Relaxed structures: Pnnm PtGe2(010) on Fm-3m NiO(100)

1 cell of PtGe2(010) on 1 of NiO(100), with [001] along [011]; the film is strained by +1.8% and −0.1% in the plane and −0.6% along its normal. The learned potential PET-MAD placed the film on the substrate, for up to three pairs of terminations. DFT then relaxed up to 6 Å on each side of the interface, with the rest of the substrate held and the rest of the film rigid, and the same atoms of each slab alone.

The interface (8 Ge, 18 Ni, 18 O and 4 Pt atoms), relaxed in r2SCAN+rVV10:
48
Lattice="2.9364 0 0 0 5.8625 0 0 0 43.2" pbc="T T F"
O 1.466 1.442 6.773
Ni 2.934 2.907 6.788
O 1.465 4.373 6.773
Ni 2.934 5.839 6.785
Ni 1.465 1.441 8.884
O 2.933 2.906 8.905
Ni 1.466 4.372 8.884
O 2.934 5.838 8.902
O 1.467 1.441 11.005
Ni 2.935 2.906 10.987
O 1.467 4.372 11.005
Ni 2.935 5.838 10.986
Ni 1.468 1.44 13.096
O 0 2.906 13.096
Ni 1.468 4.371 13.096
O 0 5.837 13.096
O 1.468 1.445 15.171
Ni 0 2.911 15.171
O 1.468 4.376 15.171
Ni 0 5.842 15.171
Ni 1.468 1.45 17.245
O 0 2.916 17.245
Ni 1.468 4.382 17.245
O 0 5.847 17.245
O 1.469 1.456 19.34
Ni 0.001 2.921 19.341
O 1.469 4.392 19.329
Ni 0.001 5.859 19.34
O 0.002 0.038 21.433
Ni 1.47 1.481 21.438
O 0.002 2.907 21.428
Ni 1.47 4.394 21.405
O 1.471 4.43 23.391
Ni 0.003 5.799 23.524
Ni 0.003 3.055 23.621
O 1.472 1.433 23.695
Ge 1.475 1.472 25.66
Pt 0.007 3.331 26.318
Ge 1.476 5.243 27.046
Ge 0.009 2.388 28.647
Pt 1.477 0.44 29.353
Ge 0.009 4.381 30.148
Ge 1.478 1.46 31.654
Pt 0.008 3.377 32.449
Ge 1.476 5.327 33.178
Ge 0.01 2.361 34.78
Pt 1.475 0.416 35.447
Ge 0.006 4.402 36.248

The strained slab of Pnnm PtGe2(010) alone (8 Ge and 4 Pt atoms), relaxed in r2SCAN+rVV10:
12
Lattice="2.9364 0 0 0 5.8625 0 0 0 24" pbc="T T F"
Ge 1.482 1.556 6.742
Pt 0.013 3.399 7.515
Ge 1.482 5.349 8.12
Ge 0.012 2.373 9.734
Pt 1.48 0.45 10.459
Ge 0.011 4.386 11.233
Ge 1.477 1.476 12.754
Pt 0.008 3.394 13.55
Ge 1.476 5.344 14.279
Ge 0.009 2.378 15.881
Pt 1.474 0.432 16.548
Ge 0.006 4.418 17.349
